Relaxed structures: BiScO3/BiYO3 on LaInO3(001)

Each layer is strained to the substrate's lattice, and an alloy is one ordered cell. In a superlattice, the layers' middles were held while the interfaces relaxed.

A superlattice of the two layers (Bi24O72Sc11Y13), relaxed in r2SCAN:
120
Lattice="5.839 0 0 0 5.839 0 0 0 49.6252" pbc="T T T"
O 4.869 4.015 0.405
O 4.032 1.023 0.452
O 0.712 0.203 1.935
Bi 5.817 2.702 1.968
O 2.178 3.104 1.999
Bi 2.949 5.647 1.998
O 3.979 1.097 3.516
O 4.75 4.029 3.5
Sc 2.909 2.917 3.95
Sc 0.007 5.825 3.927
O 1.084 1.788 4.392
O 1.829 4.719 4.382
Bi 2.894 0.196 5.912
O 3.611 2.722 5.913
Bi 0.027 3.108 5.913
O 5.151 5.645 5.905
O 1.084 1.804 7.445
O 1.836 4.723 7.445
Sc 0 0 7.882
Sc 2.92 2.92 7.882
O 4.003 1.116 8.32
O 4.755 4.035 8.32
O 0.693 0.192 9.853
Bi 5.81 2.728 9.853
O 2.227 3.111 9.853
Bi 2.948 5.647 9.853
O 4.003 1.116 11.386
O 4.755 4.035 11.386
Sc 0 0 11.824
Sc 2.92 2.92 11.824
O 1.084 1.804 12.262
O 1.836 4.723 12.262
Bi 2.891 0.192 13.794
O 3.612 2.728 13.794
Bi 0.029 3.111 13.794
O 5.146 5.647 13.794
O 1.08 1.805 15.335
O 1.839 4.724 15.334
Sc 2.929 2.915 15.764
Sc 5.831 5.834 15.764
O 3.999 1.106 16.19
O 4.76 4.025 16.189
O 0.679 0.188 17.739
Bi 5.832 2.716 17.723
O 2.24 3.108 17.739
Bi 2.929 5.636 17.724
O 4.006 1.113 19.249
O 4.75 4.033 19.247
Sc 2.958 2.918 19.713
Sc 5.802 5.837 19.713
O 1.068 1.8 20.13
O 1.85 4.719 20.13
Bi 2.869 0.192 21.639
Bi 0.053 3.112 21.639
O 3.686 2.706 21.682
O 5.071 5.623 21.682
O 1.006 1.89 23.209
O 1.91 4.808 23.207
Y 0.021 0.009 23.836
Y 2.899 2.928 23.835
O 3.923 1.045 24.416
O 4.832 3.966 24.42
O 0.856 0.264 25.982
Bi 5.76 2.725 25.97
O 2.063 3.186 25.982
Bi 2.999 5.645 25.97
O 3.926 1.045 27.52
O 4.834 3.964 27.52
Y 0.004 0.006 28.126
Y 2.916 2.925 28.126
O 1.004 1.886 28.733
O 1.917 4.806 28.733
Bi 2.852 0.206 30.279
O 3.763 2.669 30.276
Bi 0.067 3.125 30.278
O 4.995 5.588 30.276
O 1.002 1.883 31.825
O 1.918 4.803 31.825
Y 0 0 32.426
Y 2.92 2.92 32.426
O 3.921 1.036 33.027
O 4.837 3.956 33.027
O 0.844 0.254 34.576
Bi 5.771 2.716 34.576
O 2.075 3.173 34.576
Bi 2.987 5.635 34.576
O 3.921 1.036 36.125
O 4.837 3.956 36.125
Y 0 0 36.726
Y 2.92 2.92 36.726
O 1.002 1.883 37.327
O 1.918 4.803 37.327
Bi 2.852 0.204 38.876
O 3.764 2.666 38.876
Bi 0.068 3.123 38.876
O 4.995 5.585 38.876
O 1.003 1.882 40.424
O 1.919 4.803 40.425
Y 0.005 -0.001 41.031
Y 2.919 2.919 41.024
O 3.926 1.039 41.634
O 4.837 3.956 41.626
O 0.853 0.254 43.186
Bi 5.766 2.717 43.176
O 2.071 3.173 43.168
Bi 2.997 5.636 43.181
O 3.932 1.031 44.732
O 4.844 3.96 44.724
Y 0.013 0 45.346
Y 2.914 2.915 45.308
O 1.031 1.865 45.964
O 1.927 4.797 45.952
O 3.759 2.672 47.422
Bi 2.855 0.183 47.505
Bi 0.066 3.115 47.521
O 5.039 5.585 47.518
O 1.816 4.793 49.035
O 0.968 1.794 49.074
Y 2.947 2.908 49.521
Sc 5.812 5.824 49.537
